Relaxed structures from a DFT study of these cases:
- solid Nb(C2H6Se)Cl5 (C2H6Se has SMILES C[Se]C); molecular crystal, 2 formula units per primitive cell
- gaseous Nb(C2H6Se)Cl5 (C2H6Se has SMILES C[Se]C); 2 formula units per primitive cell

They can include metastable forms, forms that only their symmetry keeps from distorting, and reference structures, such as a clean host or a free molecule. Many lattices were held, and may come from another functional.

The crystal (Nb(C2H6Se)Cl5), relaxed in rev-vdW-DF2 with the lattice free:
{"group": "Cmc2_1", "cell": {"a": 8.063, "b": 11.862, "c": 10.783}, "sites": [["C", "8b", 0.1797, 0.0537, 0.9307], ["Cl", "4a", 0, 0.2235, 0.5346], ["Cl", "4a", 0, 0.3245, 0.9516], ["Cl", "4a", 0, 0.4852, 0.6856], ["Cl", "8b", 0.2131, 0.2298, 0.2406], ["H", "8b", 0.1605, 0.1198, 0.0006], ["H", "8b", 0.1737, 0.031, 0.4714], ["H", "8b", 0.203, 0.4338, 0.3814], ["Nb", "4a", 0, 0.2961, 0.7373], ["Se", "4a", 0, 0.064, 0.8078]]}

A free molecule (2 C, 5 Cl, 6 H, 1 Nb and 1 Se atoms), relaxed in rev-vdW-DF2:
15
pbc="F F F"
H -0.55 -1.626 -1.237
H 1.068 -1.777 -2.044
H -0.126 -0.558 -2.625
H 0.726 -1.576 1.21
H 2.317 -1.728 0.351
H 2.088 -0.471 1.622
Cl -3.102 2.547 1.565
Cl -0.084 3.434 -0.026
Cl -1.947 -0.676 1.029
Cl -2.069 1.351 -1.56
Cl 0.071 1.435 2.544
Se 1.019 0.246 -0.536
C 0.26 -1.096 -1.753
C 1.604 -1.043 0.825
Nb -1.275 1.54 0.633
